Relaxed structures from a DFT study of the Σ51 (551)[1-10] symmetric tilt grain boundary in bcc Mo

They can include metastable forms and reference structures, such as a clean host or a free molecule. Learned potentials proposed many of the starting structures, and made any amorphous part.

One form of the boundary (Mo114), relaxed in r2SCAN:
114
Lattice="4.4559 0 0 -2.2279 15.9106 0 0 0 25.5718" pbc="T T T"
Mo 3.342 7.903 0.077
Mo 1.114 6.244 0.401
Mo 3.342 4.689 0.61
Mo 1.114 3.188 0.914
Mo 3.342 1.639 1.237
Mo 1.114 0.062 1.528
Mo 1.114 14.427 1.677
Mo -1.114 12.866 1.805
Mo 1.114 11.325 1.911
Mo -1.114 9.77 2.061
Mo 1.114 8.215 2.277
Mo 3.342 6.633 2.519
Mo 1.114 5.068 2.803
Mo 3.342 3.508 3.101
Mo 1.114 1.94 3.414
Mo 3.342 0.383 3.677
Mo -1.114 14.725 3.902
Mo 1.114 13.18 4.08
Mo -1.114 11.63 4.199
Mo 1.114 10.084 4.316
Mo -1.114 8.526 4.474
Mo 1.114 6.963 4.669
Mo 3.342 5.395 4.966
Mo 1.114 3.836 5.276
Mo 3.342 2.305 5.575
Mo 1.114 0.702 5.865
Mo 1.114 15.04 6.135
Mo -1.114 13.485 6.38
Mo 1.114 11.931 6.492
Mo 1.114 8.811 6.64
Mo -1.114 10.363 6.56
Mo 3.342 7.223 6.829
Mo 1.114 5.684 7.076
Mo 3.342 4.285 7.563
Mo 1.114 2.758 7.759
Mo 3.342 1.211 7.913
Mo -1.114 15.324 8.326
Mo 1.114 13.7 8.715
Mo -1.114 8.893 8.793
Mo 1.114 10.471 8.785
Mo -1.114 12.05 8.793
Mo 1.114 7.323 8.883
Mo 3.342 3.286 10.03
Mo 1.114 4.808 10.03
Mo 3.342 0.131 10.103
Mo 1.114 1.672 10.065
Mo 3.342 6.508 10.365
Mo 1.114 8.625 10.917
Mo -1.114 10.141 11.018
Mo 1.114 11.703 11.124
Mo -1.114 13.195 11.259
Mo 1.114 14.531 11.959
Mo 1.114 0.159 12.142
Mo 3.342 1.731 12.265
Mo 1.114 3.285 12.321
Mo 3.342 4.841 12.405
Mo 1.114 6.435 12.579
Mo -1.114 8.008 12.863
Mo 1.114 9.667 13.186
Mo -1.114 11.222 13.396
Mo 1.114 12.723 13.7
Mo -1.114 14.271 14.023
Mo 1.114 15.848 14.314
Mo 1.114 1.484 14.463
Mo 3.342 3.045 14.591
Mo 1.114 4.586 14.697
Mo 3.342 6.141 14.847
Mo 1.114 7.695 15.062
Mo -1.114 9.277 15.305
Mo 1.114 10.843 15.589
Mo -1.114 12.403 15.887
Mo 1.114 13.97 16.2
Mo -1.114 15.527 16.463
Mo 3.342 1.186 16.688
Mo 1.114 2.731 16.866
Mo 3.342 4.281 16.985
Mo 1.114 5.827 17.102
Mo 3.342 7.385 17.26
Mo 1.114 8.947 17.454
Mo -1.114 10.515 17.752
Mo 1.114 12.074 18.061
Mo -1.114 13.606 18.361
Mo 1.114 15.209 18.65
Mo 1.114 0.871 18.921
Mo 3.342 2.426 19.166
Mo 1.114 3.98 19.278
Mo 3.342 5.548 19.345
Mo 1.114 7.1 19.426
Mo -1.114 8.687 19.615
Mo 1.114 10.227 19.862
Mo -1.114 11.625 20.349
Mo 1.114 13.153 20.545
Mo -1.114 14.699 20.699
Mo 3.342 0.587 21.112
Mo 1.114 2.21 21.5
Mo 3.342 3.861 21.579
Mo 1.114 5.44 21.571
Mo 3.342 7.018 21.579
Mo 1.114 8.588 21.669
Mo 1.114 11.102 22.816
Mo -1.114 12.624 22.816
Mo 1.114 14.238 22.851
Mo -1.114 15.779 22.889
Mo -1.114 9.402 23.151
Mo 1.114 7.286 23.703
Mo 3.342 5.77 23.803
Mo 1.114 4.207 23.91
Mo 3.342 2.715 24.045
Mo 1.114 1.38 24.745
Mo 1.114 15.752 24.928
Mo 1.114 12.626 25.107
Mo -1.114 14.18 25.051
Mo -1.114 11.07 25.191
Mo 1.114 9.476 25.365

One form of the boundary (Mo124), relaxed in r2SCAN:
124
Lattice="4.4559 0 0 -2.2279 15.9106 0 0 0 27.8005" pbc="T T T"
Mo -1.114 8.374 0.21
Mo 1.114 6.816 0.431
Mo 3.342 5.239 0.614
Mo 1.114 3.639 0.783
Mo 3.342 2.055 0.96
Mo 1.114 0.494 1.173
Mo 1.114 14.853 1.39
Mo -1.114 13.312 1.641
Mo 1.114 11.757 1.926
Mo -1.114 10.218 2.219
Mo 1.114 8.664 2.456
Mo 3.342 7.114 2.63
Mo 1.114 5.531 2.782
Mo 3.342 3.961 2.904
Mo 1.114 2.367 3.136
Mo 3.342 0.824 3.393
Mo -1.114 15.22 3.627
Mo 1.114 13.676 3.826
Mo -1.114 12.056 4.147
Mo 1.114 10.484 4.487
Mo -1.114 8.9 4.73
Mo 3.342 5.771 4.936
Mo 1.114 7.335 4.868
Mo 1.114 4.175 5.054
Mo 3.342 2.634 5.207
Mo 1.114 1.272 5.805
Mo 1.114 15.693 5.926
Mo -1.114 14.136 6.02
Mo 1.114 12.637 6.136
Mo -1.114 10.613 6.684
Mo 3.342 4.173 7.074
Mo 1.114 5.712 7.122
Mo 3.342 7.334 7.144
Mo 1.114 8.855 7.114
Mo 1.114 11.341 8.199
Mo 1.114 0.179 8.273
Mo -1.114 12.93 8.265
Mo 1.114 14.503 8.261
Mo 3.342 1.824 8.388
Mo 1.114 3.464 8.841
Mo 3.342 5.241 9.278
Mo 1.114 6.776 9.436
Mo -1.114 8.3 9.605
Mo 1.114 9.706 10.04
Mo -1.114 11.248 10.235
Mo 1.114 12.851 10.402
Mo -1.114 14.424 10.476
Mo 3.342 0.086 10.573
Mo 1.114 1.642 10.739
Mo 3.342 3.191 11.05
Mo 1.114 4.754 11.354
Mo 3.342 6.33 11.641
Mo 1.114 7.864 11.905
Mo -1.114 9.418 12.154
Mo 1.114 10.998 12.381
Mo -1.114 12.58 12.531
Mo 1.114 14.166 12.68
Mo -1.114 15.721 12.841
Mo 3.342 1.364 13.039
Mo 1.114 2.898 13.299
Mo 3.342 4.448 13.589
Mo 1.114 5.985 13.862
Mo 3.342 7.537 14.111
Mo 1.114 9.094 14.331
Mo -1.114 10.672 14.515
Mo 1.114 12.272 14.684
Mo -1.114 13.856 14.86
Mo 1.114 15.416 15.073
Mo 1.114 1.058 15.29
Mo 3.342 2.599 15.542
Mo 1.114 4.154 15.826
Mo 3.342 5.692 16.119
Mo 1.114 7.247 16.356
Mo -1.114 8.797 16.531
Mo 1.114 10.38 16.682
Mo -1.114 11.95 16.805
Mo 1.114 13.543 17.036
Mo -1.114 15.087 17.293
Mo 3.342 0.691 17.528
Mo 1.114 2.235 17.726
Mo 3.342 3.855 18.047
Mo 1.114 5.426 18.388
Mo 3.342 7.01 18.63
Mo 1.114 8.576 18.769
Mo -1.114 10.14 18.836
Mo 1.114 11.735 18.954
Mo -1.114 13.277 19.107
Mo 1.114 14.639 19.705
Mo 1.114 0.218 19.826
Mo 3.342 1.774 19.92
Mo 1.114 3.274 20.036
Mo 3.342 5.297 20.585
Mo 1.114 7.055 21.015
Mo -1.114 8.577 21.044
Mo 1.114 10.198 21.022
Mo -1.114 11.737 20.974
Mo 1.114 4.57 22.1
Mo 1.114 1.408 22.161
Mo 3.342 2.981 22.165
Mo 1.114 15.732 22.173
Mo -1.114 14.086 22.289
Mo 1.114 12.447 22.742
Mo -1.114 10.67 23.178
Mo 1.114 9.135 23.336
Mo 3.342 7.61 23.505
Mo 1.114 6.204 23.94
Mo 3.342 4.663 24.135
Mo 1.114 3.059 24.302
Mo 3.342 1.487 24.377
Mo -1.114 15.825 24.473
Mo 1.114 14.269 24.639
Mo -1.114 12.719 24.95
Mo 1.114 11.157 25.255
Mo -1.114 9.581 25.541
Mo 1.114 8.047 25.805
Mo 3.342 6.492 26.054
Mo 1.114 4.912 26.282
Mo 3.342 3.33 26.431
Mo 1.114 1.744 26.581
Mo 3.342 0.19 26.742
Mo -1.114 14.547 26.939
Mo 1.114 13.013 27.199
Mo -1.114 11.463 27.489
Mo 1.114 9.925 27.762

One form of the boundary (Mo254), relaxed in r2SCAN:
254
Lattice="8.9117 0 0 2.2279 15.9106 0 0 0 28.4136" pbc="T T T"
Mo 3.343 13.453 0.033
Mo 7.799 13.426 0.106
Mo 5.571 11.859 0.187
Mo 10.027 11.86 0.189
Mo 3.343 10.275 0.275
Mo 7.8 10.281 0.275
Mo 5.569 8.712 0.364
Mo 10.029 8.71 0.365
Mo 3.34 7.155 0.544
Mo 7.802 7.153 0.546
Mo 1.115 5.613 0.853
Mo 5.571 5.621 0.857
Mo 7.801 4.049 1.171
Mo 3.341 4.051 1.169
Mo 1.116 2.473 1.455
Mo 5.571 2.501 1.482
Mo 3.33 0.943 1.75
Mo 7.811 0.943 1.751
Mo 3.342 15.302 1.998
Mo 7.798 15.297 2.015
Mo 5.566 13.729 2.209
Mo 10.03 13.727 2.209
Mo 3.343 12.157 2.336
Mo 7.798 12.141 2.359
Mo 5.569 10.566 2.485
Mo 10.029 10.566 2.485
Mo 3.343 9.007 2.632
Mo 7.798 8.998 2.629
Mo 1.114 7.45 2.834
Mo 5.571 7.447 2.831
Mo 3.341 5.914 3.09
Mo 7.799 5.908 3.093
Mo 1.113 4.359 3.383
Mo 5.571 4.36 3.385
Mo 3.336 2.814 3.672
Mo 7.804 2.812 3.671
Mo 1.115 1.259 3.958
Mo 5.57 1.26 3.957
Mo 5.567 15.617 4.198
Mo 10.028 15.617 4.2
Mo 3.343 14.053 4.377
Mo 7.797 14.05 4.383
Mo 5.563 12.476 4.527
Mo 10.032 12.472 4.528
Mo 3.342 10.889 4.67
Mo 7.799 10.888 4.673
Mo 5.571 9.319 4.838
Mo 10.025 9.315 4.835
Mo 3.342 7.767 5.072
Mo 7.798 7.763 5.074
Mo 1.108 6.22 5.322
Mo 5.574 6.223 5.324
Mo 3.341 4.687 5.575
Mo 7.797 4.669 5.604
Mo 1.098 3.106 5.882
Mo 5.585 3.106 5.882
Mo 3.342 1.545 6.189
Mo 7.797 1.552 6.179
Mo 3.342 15.905 6.452
Mo 7.797 15.905 6.451
Mo 5.568 14.35 6.611
Mo 10.026 14.348 6.602
Mo 3.342 12.773 6.72
Mo 7.795 12.772 6.718
Mo 5.571 11.204 6.802
Mo 10.024 11.204 6.809
Mo 3.337 9.62 7.017
Mo 7.801 9.611 7.02
Mo 5.573 8.07 7.292
Mo 10.02 8.074 7.299
Mo 3.34 6.61 7.572
Mo 7.798 6.583 7.58
Mo 1.096 5.052 7.773
Mo 5.585 5.052 7.774
Mo 3.34 3.547 7.93
Mo 7.797 3.4 8.094
Mo 1.064 1.815 8.432
Mo 5.617 1.814 8.433
Mo 7.796 0.205 8.729
Mo 3.342 0.254 8.75
Mo 5.569 12.977 8.904
Mo 10.024 12.974 8.887
Mo 3.348 14.533 8.866
Mo 7.789 14.533 8.867
Mo 3.342 11.396 8.963
Mo 7.795 11.389 8.97
Mo 10.02 9.849 9.094
Mo 5.573 9.851 9.071
Mo 7.792 8.541 9.814
Mo 3.345 8.568 9.821
Mo 1.11 7.045 9.908
Mo 5.571 7.046 9.905
Mo 7.796 5.488 9.996
Mo 3.341 5.551 9.99
Mo 1.087 3.994 10.091
Mo 5.594 3.993 10.092
Mo 3.34 2.509 10.154
Mo 7.796 2.001 10.628
Mo 5.565 11.244 11.026
Mo 10.027 11.298 11.02
Mo 3.328 12.797 11.112
Mo 7.81 12.797 11.112
Mo 5.569 14.299 11.189
Mo 10.025 14.448 11.153
Mo 3.292 15.87 11.214
Mo 7.845 15.871 11.212
Mo 3.34 1.098 12.048
Mo 1.11 2.632 12.174
Mo 5.57 2.631 12.175
Mo 3.34 4.217 12.246
Mo 7.797 4.197 12.242
Mo 1.112 5.773 12.252
Mo 5.569 5.769 12.252
Mo 3.339 7.355 12.27
Mo 7.797 7.353 12.27
Mo 5.569 8.979 12.421
Mo 10.024 8.998 12.414
Mo 3.338 10.586 12.853
Mo 7.798 10.587 12.851
Mo 5.567 12.285 13.268
Mo 10.025 12.308 13.273
Mo 3.325 13.83 13.468
Mo 7.812 13.829 13.467
Mo 10.025 15.385 13.646
Mo 5.569 15.273 13.811
Mo 1.089 0.899 14.049
Mo 5.592 0.898 14.049
Mo 7.797 2.458 14.239
Mo 3.341 2.484 14.313
Mo 1.113 4.051 14.396
Mo 5.568 4.051 14.394
Mo 3.34 5.63 14.482
Mo 7.797 5.636 14.482
Mo 1.11 7.201 14.572
Mo 5.571 7.198 14.571
Mo 3.338 8.758 14.752
Mo 7.799 8.756 14.751
Mo 5.569 10.289 15.063
Mo 10.025 10.298 15.06
Mo 3.339 11.861 15.378
Mo 7.799 11.86 15.376
Mo 5.569 13.409 15.688
Mo 10.024 13.438 15.662
Mo 3.328 14.968 15.958
Mo 7.81 14.967 15.957
Mo 3.341 0.613 16.222
Mo 7.797 0.609 16.204
Mo 1.109 2.184 16.416
Mo 5.574 2.181 16.416
Mo 7.797 3.754 16.542
Mo 3.342 3.77 16.566
Mo 1.111 5.344 16.692
Mo 5.57 5.345 16.692
Mo 3.342 6.913 16.836
Mo 7.797 6.903 16.839
Mo 5.569 8.464 17.038
Mo 10.026 8.461 17.04
Mo 3.341 10.002 17.3
Mo 7.799 9.997 17.297
Mo 5.569 11.551 17.592
Mo 10.027 11.551 17.59
Mo 3.336 13.098 17.878
Mo 7.803 13.097 17.878
Mo 5.57 14.651 18.164
Mo 10.025 14.651 18.165
Mo 1.112 0.294 18.407
Mo 5.572 0.293 18.404
Mo 3.343 1.861 18.59
Mo 7.797 1.858 18.583
Mo 1.108 3.439 18.735
Mo 5.576 3.435 18.734
Mo 3.341 5.022 18.88
Mo 7.798 5.021 18.877
Mo 1.115 6.596 19.042
Mo 5.569 6.591 19.044
Mo 3.342 8.148 19.28
Mo 7.798 8.144 19.278
Mo 5.566 9.688 19.531
Mo 10.031 9.69 19.529
Mo 3.343 11.242 19.811
Mo 7.799 11.224 19.781
Mo 5.555 12.805 20.089
Mo 10.042 12.804 20.089
Mo 3.343 14.359 20.386
Mo 7.798 14.365 20.396
Mo 3.343 0.006 20.658
Mo 7.798 0.006 20.658
Mo 1.114 1.562 20.809
Mo 5.572 1.561 20.818
Mo 3.344 3.139 20.925
Mo 7.798 3.138 20.927
Mo 1.116 4.707 21.016
Mo 5.569 4.707 21.009
Mo 3.339 6.3 21.227
Mo 7.803 6.291 21.224
Mo 1.119 7.836 21.506
Mo 5.566 7.841 21.499
Mo 3.342 9.328 21.786
Mo 7.8 9.3 21.779
Mo 5.555 10.858 21.981
Mo 10.043 10.858 21.98
Mo 7.799 12.363 22.137
Mo 3.343 12.511 22.301
Mo 5.522 14.097 22.639
Mo 10.076 14.096 22.639
Mo 3.344 15.706 22.936
Mo 7.798 15.657 22.957
Mo 3.35 1.378 23.074
Mo 7.792 1.377 23.073
Mo 1.116 2.937 23.094
Mo 5.57 2.934 23.111
Mo 3.344 4.522 23.177
Mo 7.798 4.515 23.17
Mo 1.12 6.062 23.301
Mo 5.567 6.059 23.278
Mo 7.795 7.343 24.028
Mo 3.347 7.37 24.021
Mo 5.569 8.865 24.112
Mo 10.03 8.865 24.114
Mo 3.344 10.423 24.203
Mo 7.799 10.359 24.196
Mo 5.546 11.917 24.298
Mo 10.052 11.916 24.298
Mo 7.799 13.402 24.361
Mo 3.343 13.91 24.834
Mo 1.112 4.613 25.227
Mo 5.574 4.667 25.233
Mo 3.33 3.113 25.319
Mo 7.812 3.114 25.319
Mo 3.294 0.04 25.419
Mo 7.848 0.041 25.42
Mo 1.115 1.463 25.36
Mo 5.571 1.611 25.396
Mo 7.8 14.813 26.255
Mo 3.343 11.714 26.449
Mo 5.57 13.28 26.382
Mo 10.03 13.279 26.381
Mo 3.342 8.558 26.477
Mo 7.801 8.555 26.477
Mo 5.571 10.142 26.459
Mo 10.027 10.138 26.459
Mo 7.8 11.694 26.453
Mo 1.116 6.912 26.62
Mo 5.57 6.932 26.628
Mo 3.342 5.324 27.057
Mo 7.801 5.325 27.06
Mo 1.114 3.603 27.48
Mo 5.572 3.625 27.475
Mo 3.327 2.082 27.674
Mo 7.815 2.081 27.675
Mo 1.115 0.525 27.853
Mo 5.57 0.638 28.018
Mo 5.547 15.013 28.255
Mo 10.05 15.011 28.256

One form of the boundary (Mo118), relaxed in r2SCAN:
118
Lattice="4.4559 0 0 -2.2279 15.9106 0 0 0 26.5128" pbc="T T T"
Mo 2.228 13.294 0.085
Mo 0 11.725 0.352
Mo 2.228 10.141 0.564
Mo 0 8.573 0.726
Mo 2.228 6.988 0.874
Mo 0 5.43 1.043
Mo 2.228 3.874 1.251
Mo 0 2.345 1.474
Mo 2.228 0.798 1.718
Mo 2.228 15.166 1.947
Mo 0 13.587 2.255
Mo 2.228 12.031 2.549
Mo 0 10.515 2.783
Mo 2.228 8.952 2.921
Mo 0 7.369 3.036
Mo 2.228 5.734 3.258
Mo 0 4.166 3.494
Mo 2.228 2.597 3.751
Mo 0 1.061 3.929
Mo 0 15.389 4.134
Mo 2.228 13.817 4.356
Mo 0 12.43 4.933
Mo 2.228 10.903 5.08
Mo 2.228 7.768 5.207
Mo 0 9.353 5.154
Mo 0 6.22 5.284
Mo 2.228 4.314 5.671
Mo 0 2.661 6.088
Mo 2.228 1.048 6.184
Mo 2.228 15.406 6.156
Mo 0 4.922 7.362
Mo 2.228 6.469 7.402
Mo 0 8.044 7.41
Mo 2.228 9.62 7.404
Mo 0 11.239 7.416
Mo 2.228 12.898 7.501
Mo 0 14.485 7.92
Mo 0 0.343 8.432
Mo 2.228 1.838 8.655
Mo 0 3.249 9.135
Mo 2.228 4.78 9.347
Mo 0 6.39 9.533
Mo 2.228 7.951 9.605
Mo 0 9.527 9.656
Mo 2.228 11.088 9.734
Mo 0 12.652 9.875
Mo 2.228 14.176 10.178
Mo 0 15.73 10.512
Mo 0 1.354 10.88
Mo 2.228 2.926 11.199
Mo 0 4.515 11.484
Mo 2.228 6.086 11.651
Mo 0 7.672 11.798
Mo 2.228 9.241 11.91
Mo 0 10.795 12.041
Mo 2.228 12.333 12.22
Mo 0 13.861 12.453
Mo 2.228 15.4 12.753
Mo 2.228 1.046 13.044
Mo 0 2.617 13.342
Mo 2.228 4.185 13.609
Mo 0 5.769 13.821
Mo 2.228 7.338 13.983
Mo 0 8.923 14.13
Mo 2.228 10.481 14.3
Mo 0 12.037 14.507
Mo 2.228 13.565 14.73
Mo 0 15.112 14.974
Mo 0 0.745 15.203
Mo 2.228 2.324 15.511
Mo 0 3.879 15.805
Mo 2.228 5.395 16.04
Mo 0 6.959 16.177
Mo 2.228 8.542 16.293
Mo 0 10.177 16.514
Mo 2.228 11.745 16.751
Mo 0 13.314 17.007
Mo 2.228 14.85 17.185
Mo 2.228 0.521 17.39
Mo 0 2.093 17.613
Mo 2.228 3.48 18.189
Mo 0 5.008 18.337
Mo 2.228 6.557 18.41
Mo 0 8.143 18.463
Mo 2.228 9.69 18.54
Mo 0 11.597 18.928
Mo 2.228 13.25 19.344
Mo 0 0.504 19.413
Mo 0 14.863 19.441
Mo 2.228 10.989 20.618
Mo 2.228 4.671 20.673
Mo 0 6.291 20.661
Mo 2.228 7.866 20.666
Mo 0 9.441 20.659
Mo 0 3.012 20.757
Mo 2.228 1.425 21.176
Mo 2.228 15.568 21.688
Mo 0 14.073 21.911
Mo 2.228 12.661 22.391
Mo 0 11.13 22.604
Mo 2.228 9.521 22.789
Mo 2.228 6.384 22.912
Mo 0 7.96 22.861
Mo 0 4.822 22.99
Mo 2.228 3.259 23.131
Mo 0 1.734 23.434
Mo 2.228 0.18 23.768
Mo 2.228 14.557 24.137
Mo 0 12.985 24.455
Mo 2.228 11.396 24.74
Mo 0 9.825 24.907
Mo 2.228 8.238 25.054
Mo 0 6.67 25.166
Mo 2.228 5.116 25.298
Mo 0 3.577 25.477
Mo 2.228 2.05 25.71
Mo 0 0.511 26.01
Mo 0 14.864 26.3

One form of the boundary (Mo246), relaxed in r2SCAN:
246
Lattice="8.9117 0 0 2.2279 15.9106 0 0 0 27.5963" pbc="T T T"
Mo 5.568 12.003 0.215
Mo 10.03 12.008 0.213
Mo 3.343 10.429 0.353
Mo 7.798 10.432 0.35
Mo 5.57 8.849 0.507
Mo 10.028 8.85 0.506
Mo 3.342 7.295 0.664
Mo 7.799 7.298 0.669
Mo 1.12 5.748 0.889
Mo 5.566 5.747 0.889
Mo 3.343 4.213 1.166
Mo 7.799 4.211 1.167
Mo 1.106 2.661 1.447
Mo 5.579 2.66 1.445
Mo 3.342 1.116 1.709
Mo 7.798 1.124 1.695
Mo 3.34 15.477 1.927
Mo 7.8 15.479 1.927
Mo 5.563 13.913 2.145
Mo 10.033 13.917 2.144
Mo 3.342 12.321 2.338
Mo 7.798 12.332 2.322
Mo 5.564 10.728 2.511
Mo 10.032 10.729 2.511
Mo 3.342 9.152 2.708
Mo 7.798 9.156 2.704
Mo 1.122 7.596 2.911
Mo 5.562 7.596 2.911
Mo 7.798 6.044 3.139
Mo 3.342 6.05 3.152
Mo 1.115 4.505 3.412
Mo 5.569 4.507 3.411
Mo 3.342 2.96 3.696
Mo 7.797 2.96 3.698
Mo 1.113 1.419 3.951
Mo 5.57 1.425 3.953
Mo 10.028 15.783 4.15
Mo 5.566 15.782 4.151
Mo 3.342 14.212 4.329
Mo 7.798 14.225 4.307
Mo 5.566 12.638 4.464
Mo 10.03 12.639 4.463
Mo 7.798 11.058 4.622
Mo 3.342 11.044 4.689
Mo 5.537 9.484 4.898
Mo 10.059 9.484 4.899
Mo 7.798 7.916 5.096
Mo 3.341 7.962 5.16
Mo 1.12 6.399 5.356
Mo 5.563 6.398 5.355
Mo 3.342 4.816 5.644
Mo 7.796 4.807 5.642
Mo 1.116 3.248 5.951
Mo 5.566 3.245 5.953
Mo 3.34 1.69 6.245
Mo 7.799 1.69 6.245
Mo 1.113 0.138 6.407
Mo 5.569 0.121 6.406
Mo 5.571 14.471 6.495
Mo 10.024 14.472 6.495
Mo 3.341 12.889 6.634
Mo 7.798 12.888 6.567
Mo 5.558 11.308 6.773
Mo 10.035 11.309 6.771
Mo 7.798 9.728 6.928
Mo 3.34 9.947 7.333
Mo 5.533 8.406 7.436
Mo 10.061 8.405 7.435
Mo 7.797 6.833 7.551
Mo 3.341 6.874 7.571
Mo 1.118 5.331 7.694
Mo 5.564 5.332 7.694
Mo 3.341 3.496 8.153
Mo 7.796 3.489 8.15
Mo 1.111 1.795 8.604
Mo 5.57 1.783 8.61
Mo 3.339 0.191 8.69
Mo 7.798 0.19 8.692
Mo 7.797 11.33 8.723
Mo 5.557 12.944 8.676
Mo 10.037 12.943 8.678
Mo 3.341 14.493 8.695
Mo 7.796 14.485 8.695
Mo 1.113 4.168 9.85
Mo 5.568 4.168 9.848
Mo 3.341 5.736 9.849
Mo 7.797 5.73 9.839
Mo 1.112 7.327 9.832
Mo 5.57 7.327 9.832
Mo 7.797 8.865 9.836
Mo 3.341 8.923 9.861
Mo 5.46 10.583 10.112
Mo 10.133 10.581 10.112
Mo 3.341 12.269 10.487
Mo 7.797 12.597 10.788
Mo 5.543 14.067 10.898
Mo 10.049 14.067 10.899
Mo 3.341 15.598 11.025
Mo 7.796 15.636 11.013
Mo 3.334 1.213 11.158
Mo 7.804 1.213 11.163
Mo 1.114 2.586 11.694
Mo 5.568 2.597 11.7
Mo 3.339 4.135 11.869
Mo 7.797 4.136 11.869
Mo 1.111 5.734 12.007
Mo 5.57 5.736 12.006
Mo 3.34 7.3 12.085
Mo 7.797 7.302 12.076
Mo 5.573 8.872 12.181
Mo 10.02 8.871 12.181
Mo 3.341 10.434 12.423
Mo 7.797 10.445 12.388
Mo 5.551 11.994 12.722
Mo 10.042 11.994 12.724
Mo 3.34 13.556 12.997
Mo 7.797 13.62 13.084
Mo 5.562 15.149 13.271
Mo 10.031 15.149 13.274
Mo 1.114 0.756 13.517
Mo 5.569 0.769 13.521
Mo 3.34 2.312 13.774
Mo 7.799 2.312 13.775
Mo 1.11 3.903 14.011
Mo 5.572 3.908 14.013
Mo 3.341 5.479 14.148
Mo 7.797 5.481 14.151
Mo 1.112 7.06 14.305
Mo 5.569 7.061 14.305
Mo 3.341 8.612 14.467
Mo 7.797 8.616 14.462
Mo 5.574 10.163 14.687
Mo 10.02 10.163 14.687
Mo 3.341 11.7 14.965
Mo 7.797 11.698 14.964
Mo 10.033 13.249 15.245
Mo 5.561 13.251 15.243
Mo 3.341 14.787 15.493
Mo 7.798 14.795 15.507
Mo 3.339 0.432 15.725
Mo 7.8 0.433 15.725
Mo 1.107 1.993 15.942
Mo 5.577 1.998 15.943
Mo 3.341 3.579 16.121
Mo 7.798 3.59 16.136
Mo 1.107 5.182 16.309
Mo 5.576 5.182 16.31
Mo 3.341 6.755 16.503
Mo 7.798 6.759 16.506
Mo 5.578 8.314 16.709
Mo 10.017 8.315 16.709
Mo 3.342 9.867 16.937
Mo 7.798 9.86 16.95
Mo 5.571 11.404 17.209
Mo 10.025 11.405 17.211
Mo 3.342 12.951 17.496
Mo 7.798 12.95 17.494
Mo 10.026 14.492 17.749
Mo 5.569 14.486 17.751
Mo 1.111 0.127 17.948
Mo 5.573 0.129 17.949
Mo 3.342 1.686 18.105
Mo 7.798 1.699 18.127
Mo 1.11 3.272 18.261
Mo 5.574 3.272 18.263
Mo 3.342 4.853 18.42
Mo 7.797 4.866 18.487
Mo 1.081 6.427 18.697
Mo 5.603 6.427 18.696
Mo 3.341 7.995 18.894
Mo 7.799 7.948 18.958
Mo 5.577 9.512 19.153
Mo 10.019 9.511 19.154
Mo 3.344 11.104 19.44
Mo 7.797 11.095 19.442
Mo 10.024 12.663 19.749
Mo 5.573 12.666 19.751
Mo 3.341 14.221 20.043
Mo 7.8 14.22 20.044
Mo 5.57 15.79 20.204
Mo 10.027 15.772 20.205
Mo 1.116 1.439 20.293
Mo 5.569 1.439 20.294
Mo 3.342 3.022 20.365
Mo 7.799 3.022 20.432
Mo 1.105 4.602 20.57
Mo 5.581 4.603 20.572
Mo 3.342 6.183 20.726
Mo 7.8 5.963 21.131
Mo 1.079 7.506 21.233
Mo 5.607 7.505 21.234
Mo 3.343 9.078 21.349
Mo 7.798 9.037 21.369
Mo 5.576 10.578 21.492
Mo 10.022 10.58 21.492
Mo 3.344 12.422 21.948
Mo 7.799 12.415 21.951
Mo 5.57 14.128 22.408
Mo 10.029 14.116 22.402
Mo 3.343 1.426 22.493
Mo 7.798 1.418 22.493
Mo 1.102 2.968 22.476
Mo 5.583 2.967 22.474
Mo 3.342 4.581 22.521
Mo 3.341 15.72 22.49
Mo 7.801 15.719 22.488
Mo 3.343 7.045 23.634
Mo 5.57 8.584 23.631
Mo 10.028 8.584 23.63
Mo 3.343 10.18 23.638
Mo 7.799 10.174 23.647
Mo 5.572 11.743 23.646
Mo 10.027 11.742 23.648
Mo 7.799 6.988 23.659
Mo 1.007 5.329 23.91
Mo 5.68 5.327 23.91
Mo 7.799 3.642 24.285
Mo 3.343 3.314 24.586
Mo 1.09 1.843 24.697
Mo 5.597 1.844 24.696
Mo 3.343 0.274 24.811
Mo 7.798 0.313 24.823
Mo 3.336 14.698 24.961
Mo 7.806 14.698 24.956
Mo 5.572 13.314 25.498
Mo 10.026 13.325 25.492
Mo 3.342 11.775 25.667
Mo 7.8 11.776 25.667
Mo 5.57 10.175 25.805
Mo 10.028 10.176 25.805
Mo 3.343 8.609 25.874
Mo 7.799 8.611 25.883
Mo 1.119 7.039 25.979
Mo 5.567 7.039 25.979
Mo 3.343 5.466 26.186
Mo 7.799 5.477 26.221
Mo 1.097 3.917 26.522
Mo 5.589 3.916 26.52
Mo 7.799 2.355 26.795
Mo 3.343 2.291 26.883
Mo 1.109 0.761 27.072
Mo 5.577 0.762 27.069
Mo 5.571 15.141 27.319
Mo 10.026 15.155 27.315
Mo 3.34 13.598 27.573
Mo 7.8 13.598 27.572
